Relaxed surfaces of ZrGa22ZnAs24 (Imm2)

Miller indices refer to the conventional cell with roughly a = 8.0 Å, b = 8.0 Å, c = 34.2 Å. A slab's termination, or an adsorbate's site, needn't be the most stable one. Unless it was free, the lattice is the bulk crystal's, which may come from another functional.

A (116) slab with H added as an adsorbate (48 As, 44 Ga, 1 H, 2 Zn and 2 Zr atoms, net moment 1 μB), relaxed in RPBE with the first 48 atoms held:
97
Lattice="11.6358 0 0 0.051 24.7093 0 0 0 21.3466" pbc="T T F"
As 4.602 20.614 6.133
As 10.251 0.011 6.178
As 4.55 0.054 6.213
As 4.589 4.205 6.216
As 10.417 4.217 6.158
As 4.546 8.285 6.18
As 10.377 8.304 6.205
As 4.564 12.401 6.175
As 10.377 12.395 6.175
As 4.568 16.515 6.173
As 10.392 16.488 6.154
As 10.399 20.588 6.155
Ga 3.377 2.148 6.839
Zn 9.163 2.21 6.84
Ga 9.176 6.219 6.832
Ga 3.338 10.343 6.828
Ga 9.156 10.345 6.842
Ga 9.163 14.446 6.823
Ga 3.348 14.457 6.819
Ga 9.182 18.544 6.8
Ga 3.356 18.581 6.817
Ga 3.405 22.676 6.82
Ga 3.322 6.234 6.861
Ga 9.2 22.643 6.853
Zr 11.585 0.04 8.394
As 7.24 2.113 8.388
As 1.465 2.209 8.423
Ga 11.568 4.243 8.383
As 7.234 6.229 8.406
As 1.413 6.268 8.44
Ga 5.784 8.287 8.404
Ga 11.602 8.317 8.435
As 7.239 10.346 8.41
As 1.43 10.358 8.408
Ga 5.794 12.404 8.405
Ga 11.609 12.406 8.403
As 1.433 14.453 8.392
As 7.251 14.459 8.4
Ga 5.801 16.517 8.398
Ga 11.619 16.502 8.383
As 1.432 18.553 8.389
As 7.269 18.566 8.374
Ga 5.827 20.626 8.366
Ga 11.61 20.604 8.389
As 1.496 22.605 8.375
As 7.251 22.713 8.392
Ga 5.767 0.102 8.455
Ga 5.801 4.148 8.478
As 10.07 4.188 10.447
As 10.151 16.51 10.443
As 4.249 20.636 10.445
As 9.962 0.028 10.521
Ga 2.984 2.104 10.49
As 4.303 4.231 10.53
Ga 8.616 6.267 10.541
As 4.311 8.308 10.479
As 10.126 8.303 10.488
Ga 2.837 10.364 10.545
As 4.322 12.404 10.463
As 10.138 12.406 10.462
Ga 2.851 14.462 10.531
Ga 8.662 14.46 10.54
As 4.342 16.507 10.461
Ga 2.856 18.557 10.512
Ga 8.698 18.566 10.54
As 10.194 20.627 10.483
As 4.345 24.702 10.517
Ga 8.512 2.155 10.577
Ga 2.814 6.273 10.566
Ga 8.648 10.36 10.552
Ga 8.612 22.62 10.565
Zn 2.788 22.695 10.626
Zr 6.564 20.62 11.64
Ga 6.175 0.128 12.106
Ga 6.188 4.221 12.125
Ga 0.235 4.399 12.082
Ga 6.191 8.315 12.079
Ga 0.358 8.351 12.098
Ga 0.384 12.427 12.061
Ga 6.202 12.395 12.061
Ga 0.393 16.522 12.05
Ga 6.232 16.471 12.063
Ga 0.441 20.611 12.104
Ga 0.242 24.446 12.106
As 1.246 2.085 12.37
As 1.61 14.469 12.738
As 1.651 18.541 12.74
As 7.382 2.175 12.837
As 1.59 6.297 12.815
As 7.414 6.274 12.77
As 1.606 10.379 12.761
As 7.416 10.353 12.762
As 7.433 14.422 12.756
As 7.508 18.443 12.81
As 7.433 22.806 12.846
As 1.605 22.632 12.916
H 2.13 2.098 13.617

A (116) slab with H added as an adsorbate (48 As, 44 Ga, 1 H, 2 Zn and 2 Zr atoms, net moment 1 μB), relaxed in RPBE with the first 48 atoms held:
97
Lattice="11.6358 0 0 0.051 24.7093 0 0 0 21.3466" pbc="T T F"
As 4.602 20.614 6.133
As 10.251 0.011 6.178
As 4.55 0.054 6.213
As 4.589 4.205 6.216
As 10.417 4.217 6.158
As 4.546 8.285 6.18
As 10.377 8.304 6.205
As 4.564 12.401 6.175
As 10.377 12.395 6.175
As 4.568 16.515 6.173
As 10.392 16.488 6.154
As 10.399 20.588 6.155
Ga 3.377 2.148 6.839
Zn 9.163 2.21 6.84
Ga 9.176 6.219 6.832
Ga 3.338 10.343 6.828
Ga 9.156 10.345 6.842
Ga 9.163 14.446 6.823
Ga 3.348 14.457 6.819
Ga 9.182 18.544 6.8
Ga 3.356 18.581 6.817
Ga 3.405 22.676 6.82
Ga 3.322 6.234 6.861
Ga 9.2 22.643 6.853
Zr 11.585 0.04 8.394
As 7.24 2.113 8.388
As 1.465 2.209 8.423
Ga 11.568 4.243 8.383
As 7.234 6.229 8.406
As 1.413 6.268 8.44
Ga 5.784 8.287 8.404
Ga 11.602 8.317 8.435
As 7.239 10.346 8.41
As 1.43 10.358 8.408
Ga 5.794 12.404 8.405
Ga 11.609 12.406 8.403
As 1.433 14.453 8.392
As 7.251 14.459 8.4
Ga 5.801 16.517 8.398
Ga 11.619 16.502 8.383
As 1.432 18.553 8.389
As 7.269 18.566 8.374
Ga 5.827 20.626 8.366
Ga 11.61 20.604 8.389
As 1.496 22.605 8.375
As 7.251 22.713 8.392
Ga 5.767 0.102 8.455
Ga 5.801 4.148 8.478
Ga 8.743 6.233 10.432
As 4.271 8.318 10.448
As 10.157 16.517 10.446
As 4.256 20.641 10.439
As 4.275 0.008 10.496
Ga 8.547 2.132 10.548
As 10.125 4.147 10.493
As 4.243 4.187 10.479
As 10.14 8.318 10.509
Ga 2.815 10.386 10.545
Ga 8.652 10.369 10.541
As 4.32 12.411 10.464
As 10.139 12.413 10.472
Ga 2.848 14.475 10.533
Ga 8.663 14.474 10.537
As 4.338 16.515 10.458
Ga 2.855 18.572 10.514
Ga 8.707 18.58 10.532
As 10.198 20.639 10.481
As 10.028 0.052 10.569
Ga 2.848 2.068 10.611
Ga 2.786 6.255 10.597
Zn 2.789 22.699 10.636
Ga 8.654 22.662 10.56
Zr 6.582 20.617 11.604
Ga 6.146 0.076 12.088
Ga 6.037 3.953 12.111
Ga 0.373 4.15 12.097
Ga 0.388 8.304 12.112
Ga 6.069 8.551 12.077
Ga 0.388 12.432 12.073
Ga 6.189 12.452 12.068
Ga 6.225 16.497 12.06
Ga 0.403 16.551 12.056
Ga 0.453 20.674 12.1
Ga 0.381 24.692 12.16
As 7.089 6.256 12.387
As 1.61 14.48 12.74
As 1.647 18.576 12.737
As 1.558 2.09 12.783
As 1.567 6.231 12.801
As 1.601 10.369 12.763
As 7.44 10.42 12.799
As 7.439 14.452 12.76
As 7.511 18.452 12.803
As 7.444 22.793 12.827
As 7.41 2.101 12.851
As 1.595 22.694 12.887
H 8.01 6.272 13.605

A (116) slab with H added as an adsorbate (48 As, 44 Ga, 1 H, 2 Zn and 2 Zr atoms, net moment 1 μB), relaxed in RPBE with the first 48 atoms held:
97
Lattice="11.6358 0 0 0.051 24.7093 0 0 0 21.3466" pbc="T T F"
As 1.64 2.12 6.139
As 7.46 2.157 6.084
As 1.627 6.234 6.137
As 7.465 6.257 6.137
As 7.463 10.357 6.149
As 7.481 14.454 6.148
As 1.677 22.678 6.076
As 1.645 10.349 6.153
As 1.662 14.456 6.166
As 1.667 18.587 6.17
Zr 5.617 20.624 6.241
As 7.284 18.634 6.304
As 7.202 22.643 6.357
Ga 0.435 0.021 6.743
Ga 6.156 0.198 6.813
Ga 0.409 4.171 6.805
Ga 6.221 4.206 6.763
Ga 0.409 8.29 6.795
Ga 6.234 8.3 6.804
Ga 0.426 12.4 6.811
Ga 6.238 12.4 6.813
Ga 0.445 16.513 6.812
Ga 6.211 16.455 6.816
Ga 0.467 20.683 6.784
As 10.069 0.074 8.284
Ga 2.925 2.122 8.339
As 4.32 4.208 8.343
As 4.294 0.039 8.38
Ga 8.609 2.158 8.375
As 10.135 4.175 8.382
Ga 8.684 6.233 8.382
Ga 2.867 6.253 8.362
As 4.329 8.297 8.383
As 10.138 8.295 8.372
Ga 2.877 10.349 8.382
Ga 8.691 10.351 8.385
As 4.334 12.397 8.395
As 10.151 12.405 8.388
Ga 2.883 14.448 8.404
Ga 8.701 14.461 8.39
As 4.333 16.497 8.4
As 10.17 16.512 8.412
Ga 2.876 18.547 8.398
Ga 8.726 18.572 8.422
As 10.186 20.634 8.371
Zn 2.9 22.718 8.37
Ga 8.718 22.677 8.411
As 4.305 20.616 8.478
As 1.457 2.23 10.442
As 1.403 6.259 10.417
As 1.405 10.347 10.439
As 7.223 10.34 10.444
As 1.367 18.517 10.437
Ga 5.908 20.634 10.399
As 1.349 22.658 10.412
Ga 5.741 0.125 10.463
As 7.24 2.135 10.481
Ga 5.761 4.166 10.469
As 7.24 6.23 10.453
Ga 5.755 8.273 10.517
Ga 11.553 8.301 10.514
Ga 5.749 12.387 10.527
Ga 11.556 12.384 10.535
As 1.408 14.433 10.462
As 7.227 14.446 10.456
Ga 5.754 16.497 10.524
As 7.263 18.535 10.495
As 7.259 22.73 10.486
Zr 11.458 0.138 10.598
Ga 11.513 4.244 10.563
Ga 11.543 16.46 10.56
Ga 11.523 20.585 10.568
Ga 3.281 6.256 12.021
Ga 3.286 10.331 12.04
Ga 9.105 10.338 12.044
Ga 3.159 22.963 12.011
Ga 3.328 2.219 12.054
Zn 9.108 2.207 12.092
Ga 9.136 6.222 12.07
Ga 3.284 14.405 12.066
Ga 9.104 14.432 12.066
Ga 3.185 18.352 12.057
Ga 9.134 18.532 12.105
Ga 9.156 22.663 12.073
As 4.221 20.65 12.332
As 4.507 0.123 12.724
As 4.554 4.245 12.716
As 4.51 8.293 12.723
As 10.329 8.306 12.724
As 4.516 12.375 12.741
As 10.32 12.387 12.741
As 10.365 4.218 12.776
As 4.537 16.451 12.775
As 10.331 16.469 12.776
As 10.332 20.583 12.784
As 10.169 0.015 12.851
H 5.076 20.635 13.599

A (116) slab (48 As, 44 Ga, 2 Zn and 2 Zr atoms), relaxed in RPBE with the first 48 atoms held:
96
Lattice="11.6358 0 0 0.051 24.7093 0 0 0 21.3466" pbc="T T F"
As 4.602 20.614 6.133
As 10.251 0.011 6.178
As 4.55 0.054 6.213
As 4.589 4.205 6.216
As 10.417 4.217 6.158
As 4.546 8.285 6.18
As 10.377 8.304 6.205
As 4.564 12.401 6.175
As 10.377 12.395 6.175
As 4.568 16.515 6.173
As 10.392 16.488 6.154
As 10.399 20.588 6.155
Ga 3.377 2.148 6.839
Zn 9.163 2.21 6.84
Ga 9.176 6.219 6.832
Ga 3.338 10.343 6.828
Ga 9.156 10.345 6.842
Ga 9.163 14.446 6.823
Ga 3.348 14.457 6.819
Ga 9.182 18.544 6.8
Ga 3.356 18.581 6.817
Ga 3.405 22.676 6.82
Ga 3.322 6.234 6.861
Ga 9.2 22.643 6.853
Zr 11.585 0.04 8.394
As 7.24 2.113 8.388
As 1.465 2.209 8.423
Ga 11.568 4.243 8.383
As 7.234 6.229 8.406
As 1.413 6.268 8.44
Ga 5.784 8.287 8.404
Ga 11.602 8.317 8.435
As 7.239 10.346 8.41
As 1.43 10.358 8.408
Ga 5.794 12.404 8.405
Ga 11.609 12.406 8.403
As 1.433 14.453 8.392
As 7.251 14.459 8.4
Ga 5.801 16.517 8.398
Ga 11.619 16.502 8.383
As 1.432 18.553 8.389
As 7.269 18.566 8.374
Ga 5.827 20.626 8.366
Ga 11.61 20.604 8.389
As 1.496 22.605 8.375
As 7.251 22.713 8.392
Ga 5.767 0.102 8.455
Ga 5.801 4.148 8.478
As 4.262 0.023 10.483
As 4.29 4.215 10.508
As 10.115 4.192 10.476
Ga 8.636 6.247 10.547
As 4.315 8.303 10.473
As 10.126 8.298 10.488
Ga 2.839 10.351 10.547
As 4.324 12.402 10.463
As 10.144 12.39 10.467
Ga 8.652 14.419 10.544
Ga 2.853 14.452 10.53
As 10.21 16.429 10.462
As 4.331 16.507 10.45
Ga 8.79 18.439 10.522
Ga 2.879 18.582 10.511
As 4.343 20.642 10.52
As 10.132 20.646 10.471
Ga 8.752 22.839 10.541
As 10.092 0.169 10.595
Ga 2.883 2.121 10.617
Ga 8.528 2.21 10.563
Ga 2.815 6.265 10.574
Ga 8.649 10.343 10.552
Zn 2.816 22.694 10.629
Zr 6.859 20.635 11.153
Ga 6.152 0.17 12.036
Ga 6.235 16.475 12.024
Ga 0.359 4.181 12.082
Ga 6.163 4.219 12.113
Ga 0.37 8.296 12.09
Ga 6.192 8.304 12.076
Ga 0.393 12.404 12.071
Ga 6.201 12.393 12.067
Ga 0.457 16.526 12.077
Ga 0.392 20.68 12.117
Ga 0.397 0.029 12.179
As 1.634 14.452 12.748
As 7.428 18.548 12.67
As 1.639 18.602 12.719
As 7.347 22.737 12.653
As 1.587 2.137 12.79
As 7.381 2.176 12.819
As 1.576 6.241 12.778
As 7.413 6.263 12.769
As 1.604 10.353 12.757
As 7.417 10.353 12.763
As 7.433 14.439 12.757
As 1.589 22.677 12.869

A (116) slab (48 As, 44 Ga, 2 Zn and 2 Zr atoms), relaxed in RPBE with the first 48 atoms held:
96
Lattice="11.6358 0 0 0.051 24.7093 0 0 0 21.3466" pbc="T T F"
As 1.64 2.12 6.139
As 7.46 2.157 6.084
As 1.627 6.234 6.137
As 7.465 6.257 6.137
As 7.463 10.357 6.149
As 7.481 14.454 6.148
As 1.677 22.678 6.076
As 1.645 10.349 6.153
As 1.662 14.456 6.166
As 1.667 18.587 6.17
Zr 5.617 20.624 6.241
As 7.284 18.634 6.304
As 7.202 22.643 6.357
Ga 0.435 0.021 6.743
Ga 6.156 0.198 6.813
Ga 0.409 4.171 6.805
Ga 6.221 4.206 6.763
Ga 0.409 8.29 6.795
Ga 6.234 8.3 6.804
Ga 0.426 12.4 6.811
Ga 6.238 12.4 6.813
Ga 0.445 16.513 6.812
Ga 6.211 16.455 6.816
Ga 0.467 20.683 6.784
As 10.069 0.074 8.284
Ga 2.925 2.122 8.339
As 4.32 4.208 8.343
As 4.294 0.039 8.38
Ga 8.609 2.158 8.375
As 10.135 4.175 8.382
Ga 8.684 6.233 8.382
Ga 2.867 6.253 8.362
As 4.329 8.297 8.383
As 10.138 8.295 8.372
Ga 2.877 10.349 8.382
Ga 8.691 10.351 8.385
As 4.334 12.397 8.395
As 10.151 12.405 8.388
Ga 2.883 14.448 8.404
Ga 8.701 14.461 8.39
As 4.333 16.497 8.4
As 10.17 16.512 8.412
Ga 2.876 18.547 8.398
Ga 8.726 18.572 8.422
As 10.186 20.634 8.371
Zn 2.9 22.718 8.37
Ga 8.718 22.677 8.411
As 4.305 20.616 8.478
As 1.454 2.235 10.446
As 7.238 6.229 10.45
As 1.406 6.264 10.417
As 7.221 10.343 10.441
As 1.407 10.355 10.439
As 7.231 14.453 10.446
As 7.23 22.707 10.447
Ga 5.746 0.119 10.476
As 7.243 2.13 10.469
Ga 5.765 4.159 10.472
Ga 5.756 8.275 10.519
Ga 11.556 8.307 10.515
Ga 5.753 12.395 10.53
Ga 11.562 12.4 10.532
As 1.408 14.451 10.458
Ga 5.762 16.507 10.531
As 1.412 18.546 10.464
As 7.242 18.559 10.461
As 1.427 22.615 10.461
Zr 11.537 0.082 10.57
Ga 11.518 4.25 10.565
Ga 11.573 16.5 10.568
Ga 5.801 20.631 10.554
Ga 11.555 20.587 10.558
Ga 3.346 2.159 12.046
Ga 3.288 6.242 12.022
Ga 3.293 10.345 12.04
Ga 9.108 10.344 12.037
Ga 9.138 22.64 12.033
Ga 3.331 22.691 12.023
Zn 9.118 2.212 12.069
Ga 9.137 6.223 12.065
Ga 9.112 14.442 12.051
Ga 3.3 14.458 12.053
Ga 9.119 18.539 12.071
Ga 3.316 18.585 12.051
As 4.494 0.051 12.682
As 4.548 4.216 12.707
As 4.507 8.293 12.72
As 10.327 8.309 12.72
As 4.511 12.401 12.732
As 10.322 12.395 12.735
As 4.518 16.517 12.73
As 4.537 20.634 12.747
As 10.174 0.001 12.771
As 10.365 4.221 12.775
As 10.324 16.486 12.762
As 10.327 20.58 12.761
